Relaxed surfaces of YbNiIn2 (Cmcm)

Miller indices refer to the conventional cell with roughly a = 4.3 Å, b = 18.1 Å, c = 21.4 Å. A slab's termination, or an adsorbate's site, needn't be the most stable one. Unless it was free, the lattice is the bulk crystal's, which may come from another functional.

A (135) slab with C added as an adsorbate (1 C, 60 In, 30 Ni and 30 Yb atoms), relaxed in RPBE with the first 70 atoms held:
121
Lattice="11.4438 0 0 0.6509 28.296 0 0 0 22.7323" pbc="T T F"
In 10.296 16.082 6.675
In 9.151 21.781 6.709
Ni 2.387 8.211 6.792
Ni 7.872 2.483 6.939
Yb 4.559 10.41 6.947
In 5.739 13.672 6.874
Yb 10.066 4.473 7.03
In 2.6 13.412 6.988
Ni 8.3 14.35 6.953
In 4.663 19.357 6.991
Ni 7.222 20.001 6.997
In 1.95 5.535 7.094
In 11.136 7.782 7.058
In 1.197 10.524 7.084
In 3.408 24.736 7.08
Ni 5.947 25.527 7.126
In 4.47 27.773 7.132
Yb 7.847 27.844 7.075
In 5.221 2.281 7.209
In 7.912 11.479 7.229
In 3.701 16.4 7.227
Yb 1.21 18.546 7.161
In 2.452 21.659 7.335
In 6.798 4.892 7.394
In 4.677 7.079 7.366
Yb 7.004 16.906 7.398
Yb 11.534 24.098 7.409
In 1.412 27.243 7.412
In 10.041 1.137 7.549
Yb 5.866 22.507 7.478
Yb 10.702 13.104 7.814
Yb 7.9 8.119 7.932
Ni 1.215 15.56 7.873
Yb 1.915 2.315 7.993
In 9.506 19.012 8.017
Ni 10.161 10.147 8.105
Ni 11.38 21.086 8.052
In 8.317 24.767 8.121
Ni 4.166 4.521 8.266
Ni 10.336 26.81 8.425
Ni 11.398 5.923 9.196
Ni 5.903 11.969 9.208
Ni 5.422 0.291 9.339
Ni 4.86 17.73 9.4
Ni 3.591 23.228 9.402
Yb 2.24 8.238 9.523
In 7.912 13.972 9.5
In 6.747 19.712 9.53
Yb 7.685 2.319 9.664
In 3.316 11.552 9.755
Yb 5.483 25.657 9.767
Yb 10.372 16.284 9.949
In 10.943 3.294 10.019
In 8.762 5.558 9.952
In 5.543 9.224 9.97
In 2.243 17.094 9.953
In 2.159 25.474 10.026
In 10.387 8.268 10.096
In 1.376 14.09 10.114
Yb 4.651 14.666 10.098
Yb 9.212 21.883 10.134
In 1.042 22.459 10.118
In 3.475 28.28 10.136
In 2.269 4.959 10.213
In 0.26 11.075 10.206
In 4.45 2.695 10.28
In 11.62 19.455 10.279
Yb 3.491 20.265 10.284
In 8.32 27.324 10.263
In 10.547 24.997 10.477
Yb 8.372 10.886 10.461
Yb 5.525 5.928 10.566
Yb 10.976 0.013 10.704
In 7.083 16.837 10.708
In 5.967 22.595 10.701
Ni 10.26 13.298 10.824
Ni 8.973 18.814 10.813
Ni 7.786 7.957 10.892
Ni 1.814 2.325 11.035
Ni 7.962 24.583 11.034
Ni 3.515 9.713 11.802
Ni 9.045 3.718 11.968
In 5.515 11.759 12.124
Ni 3.713 26.37 12.111
Yb 11.29 5.926 12.234
Ni 2.398 15.404 12.199
Yb 5.314 0.122 12.297
In 4.226 17.443 12.268
Ni 0.985 20.984 12.348
C 4.734 21.279 12.334
Yb 3.158 23.284 12.397
In 3.156 7.089 12.68
In 6.415 3.347 12.839
In 0.991 9.276 12.814
Yb 2.281 12.41 12.822
Yb 7.952 14.005 12.754
Yb 6.631 19.638 12.78
In 8.539 1.158 12.875
In 11.327 14.829 12.908
In 7.986 5.957 13.02
In 9.982 20.144 12.991
In 5.925 25.059 13.018
In 11.264 2.696 13.126
In 9.375 8.756 13.096
Ni 7.887 10.993 13.099
Yb 0.993 17.909 13.059
In 1.252 25.992 13.144
In 2.084 0.448 13.164
Yb 3.14 3.761 13.203
Yb 5.995 8.681 13.158
In 10.42 11.778 13.159
Ni 6.526 16.489 13.213
Ni 5.335 5.755 13.29
In 9.072 17.171 13.258
In 11.264 23.165 13.266
Yb 9.322 26.147 13.277
Ni 10.84 0.017 13.431
Ni 5.675 22.348 13.442
In 8.207 22.916 13.38
In 4.647 14.669 13.525
In 3.186 20.215 13.662

A (135) slab with C added as an adsorbate (1 C, 60 In, 30 Ni and 30 Yb atoms), relaxed in RPBE with the first 70 atoms held:
121
Lattice="11.4438 0 0 0.6509 28.296 0 0 0 22.7323" pbc="T T F"
In 10.296 16.082 6.675
In 9.151 21.781 6.709
Ni 2.387 8.211 6.792
Ni 7.872 2.483 6.939
Yb 4.559 10.41 6.947
In 5.739 13.672 6.874
Yb 10.066 4.473 7.03
In 2.6 13.412 6.988
Ni 8.3 14.35 6.953
In 4.663 19.357 6.991
Ni 7.222 20.001 6.997
In 1.95 5.535 7.094
In 11.136 7.782 7.058
In 1.197 10.524 7.084
In 3.408 24.736 7.08
Ni 5.947 25.527 7.126
In 4.47 27.773 7.132
Yb 7.847 27.844 7.075
In 5.221 2.281 7.209
In 7.912 11.479 7.229
In 3.701 16.4 7.227
Yb 1.21 18.546 7.161
In 2.452 21.659 7.335
In 6.798 4.892 7.394
In 4.677 7.079 7.366
Yb 7.004 16.906 7.398
Yb 11.534 24.098 7.409
In 1.412 27.243 7.412
In 10.041 1.137 7.549
Yb 5.866 22.507 7.478
Yb 10.702 13.104 7.814
Yb 7.9 8.119 7.932
Ni 1.215 15.56 7.873
Yb 1.915 2.315 7.993
In 9.506 19.012 8.017
Ni 10.161 10.147 8.105
Ni 11.38 21.086 8.052
In 8.317 24.767 8.121
Ni 4.166 4.521 8.266
Ni 10.336 26.81 8.425
Ni 11.398 5.923 9.196
Ni 5.903 11.969 9.208
Ni 5.422 0.291 9.339
Ni 4.86 17.73 9.4
Ni 3.591 23.228 9.402
Yb 2.24 8.238 9.523
In 7.912 13.972 9.5
In 6.747 19.712 9.53
Yb 7.685 2.319 9.664
In 3.316 11.552 9.755
Yb 5.483 25.657 9.767
Yb 10.372 16.284 9.949
In 10.943 3.294 10.019
In 8.762 5.558 9.952
In 5.543 9.224 9.97
In 2.243 17.094 9.953
In 2.159 25.474 10.026
In 10.387 8.268 10.096
In 1.376 14.09 10.114
Yb 4.651 14.666 10.098
Yb 9.212 21.883 10.134
In 1.042 22.459 10.118
In 3.475 28.28 10.136
In 2.269 4.959 10.213
In 0.26 11.075 10.206
In 4.45 2.695 10.28
In 11.62 19.455 10.279
Yb 3.491 20.265 10.284
In 8.32 27.324 10.263
In 10.547 24.997 10.477
Yb 8.385 10.897 10.467
Yb 5.528 5.933 10.567
Yb 10.972 0.015 10.705
In 7.155 16.811 10.688
Ni 10.291 13.335 10.84
Ni 9.014 18.795 10.78
In 5.945 22.565 10.752
Ni 7.791 7.961 10.893
Ni 1.814 2.325 11.043
Ni 7.964 24.587 11.044
Ni 3.54 9.743 11.809
Ni 9.048 3.727 11.969
In 5.566 11.796 12.122
Ni 3.694 26.361 12.116
Yb 11.299 5.94 12.234
Ni 2.549 15.48 12.173
In 4.45 17.487 12.164
Yb 5.317 0.109 12.3
Ni 0.891 21.106 12.303
Yb 3.141 23.145 12.508
C 2.517 20.475 12.591
In 3.177 7.114 12.685
In 6.421 3.358 12.835
In 1.025 9.318 12.822
Yb 2.346 12.473 12.825
Yb 8.051 14.051 12.754
Yb 6.977 19.594 12.783
In 8.54 1.171 12.881
In 11.482 14.974 12.902
In 7.997 5.974 13.019
In 10.061 20.126 13.029
In 5.878 25.008 12.999
In 11.269 2.7 13.123
In 9.402 8.788 13.091
Ni 7.939 11.037 13.113
Yb 1.438 18.235 13.105
In 1.248 25.979 13.141
In 2.086 0.445 13.171
Yb 3.148 3.771 13.201
Yb 6.024 8.712 13.155
In 10.485 11.831 13.154
Ni 6.711 16.542 13.24
In 11.149 23.278 13.216
Ni 5.347 5.768 13.29
In 9.279 17.18 13.281
Ni 5.72 22.245 13.327
Yb 9.301 26.172 13.286
Ni 10.844 0.019 13.428
In 8.191 22.913 13.411
In 4.774 14.751 13.533
In 4.157 20.254 14.073

A (135) slab (60 In, 30 Ni and 30 Yb atoms), relaxed in RPBE with the first 70 atoms held:
120
Lattice="11.4438 0 0 0.6509 28.296 0 0 0 22.7323" pbc="T T F"
In 10.296 16.082 6.675
In 9.151 21.781 6.709
Ni 2.387 8.211 6.792
Ni 7.872 2.483 6.939
Yb 4.559 10.41 6.947
In 5.739 13.672 6.874
Yb 10.066 4.473 7.03
In 2.6 13.412 6.988
Ni 8.3 14.35 6.953
In 4.663 19.357 6.991
Ni 7.222 20.001 6.997
In 1.95 5.535 7.094
In 11.136 7.782 7.058
In 1.197 10.524 7.084
In 3.408 24.736 7.08
Ni 5.947 25.527 7.126
In 4.47 27.773 7.132
Yb 7.847 27.844 7.075
In 5.221 2.281 7.209
In 7.912 11.479 7.229
In 3.701 16.4 7.227
Yb 1.21 18.546 7.161
In 2.452 21.659 7.335
In 6.798 4.892 7.394
In 4.677 7.079 7.366
Yb 7.004 16.906 7.398
Yb 11.534 24.098 7.409
In 1.412 27.243 7.412
In 10.041 1.137 7.549
Yb 5.866 22.507 7.478
Yb 10.702 13.104 7.814
Yb 7.9 8.119 7.932
Ni 1.215 15.56 7.873
Yb 1.915 2.315 7.993
In 9.506 19.012 8.017
Ni 10.161 10.147 8.105
Ni 11.38 21.086 8.052
In 8.317 24.767 8.121
Ni 4.166 4.521 8.266
Ni 10.336 26.81 8.425
Ni 11.398 5.923 9.196
Ni 5.903 11.969 9.208
Ni 5.422 0.291 9.339
Ni 4.86 17.73 9.4
Ni 3.591 23.228 9.402
Yb 2.24 8.238 9.523
In 7.912 13.972 9.5
In 6.747 19.712 9.53
Yb 7.685 2.319 9.664
In 3.316 11.552 9.755
Yb 5.483 25.657 9.767
Yb 10.372 16.284 9.949
In 10.943 3.294 10.019
In 8.762 5.558 9.952
In 5.543 9.224 9.97
In 2.243 17.094 9.953
In 2.159 25.474 10.026
In 10.387 8.268 10.096
In 1.376 14.09 10.114
Yb 4.651 14.666 10.098
Yb 9.212 21.883 10.134
In 1.042 22.459 10.118
In 3.475 28.28 10.136
In 2.269 4.959 10.213
In 0.26 11.075 10.206
In 4.45 2.695 10.28
In 11.62 19.455 10.279
Yb 3.491 20.265 10.284
In 8.32 27.324 10.263
In 10.547 24.997 10.477
Yb 8.38 10.895 10.466
Yb 5.526 5.932 10.566
Yb 10.968 0.015 10.707
In 7.117 16.833 10.701
In 5.949 22.574 10.734
Ni 10.275 13.318 10.83
Ni 9 18.817 10.827
Ni 7.791 7.962 10.895
Ni 1.816 2.33 11.042
Ni 7.959 24.579 11.021
Ni 3.53 9.74 11.813
Ni 9.043 3.725 11.968
In 5.545 11.786 12.123
Ni 3.7 26.397 12.128
Yb 11.295 5.94 12.233
Ni 2.478 15.463 12.18
In 4.355 17.538 12.218
Yb 5.311 0.131 12.301
Ni 1.196 20.987 12.357
Yb 3.154 23.448 12.423
In 3.167 7.113 12.682
In 6.415 3.361 12.834
In 1.01 9.308 12.819
Yb 2.327 12.45 12.825
Yb 7.995 14.042 12.754
Yb 6.853 19.647 12.831
In 8.525 1.168 12.882
In 11.405 14.892 12.898
In 7.992 5.971 13.02
In 10.154 20.145 13.002
In 5.942 25.064 13.008
In 11.257 2.709 13.126
In 9.391 8.784 13.095
Ni 7.916 11.029 13.108
Yb 1.205 17.999 13.08
In 2.072 0.471 13.167
Yb 3.145 3.78 13.2
Yb 6.013 8.707 13.157
In 10.456 11.817 13.157
Ni 6.636 16.55 13.234
In 11.251 23.14 13.23
In 1.218 26.025 13.152
Ni 5.342 5.772 13.29
In 9.194 17.192 13.252
Ni 5.553 22.201 13.28
Yb 9.298 26.135 13.289
Ni 10.82 0.039 13.438
In 8.115 22.876 13.363
In 4.71 14.765 13.519
In 3.561 20.47 13.556
